Relaxed surfaces of Lu8N6Zr7 (R3m)

Miller indices refer to the conventional cell with roughly a = 3.3 Å, c = 119.6 Å. A slab's termination, or an adsorbate's site, needn't be the most stable one. Unless it was free, the lattice is the bulk crystal's, which may come from another functional.

A (0001) slab (Lu8N6Zr7, net moment 1.1 μB), relaxed in r2SCAN with the first 15 atoms held:
21
Lattice="3.3311 0 0 -1.6655 2.8848 0 0 0 52.1045" pbc="T T F"
Zr 0 0 12.76
Zr 1.666 0.962 15.283
Zr 0 0 17.807
Zr 1.666 0.962 20.334
Zr 0 0 22.869
Zr 1.666 0.962 25.335
Lu 0 0 28.209
N 1.666 0.962 29.439
Lu 0 1.923 30.925
N 0 0 32.214
Lu 1.666 0.962 33.632
N 0 1.923 34.973
Lu 0 0 36.347
N 1.666 0.962 37.726
Lu 0 1.923 39.062
Lu 0 0 7.641
Zr 1.666 0.962 10.23
N 0 0 40.481
Lu 1.666 0.962 41.772
N 0 1.923 43.259
Lu 0 0 44.489
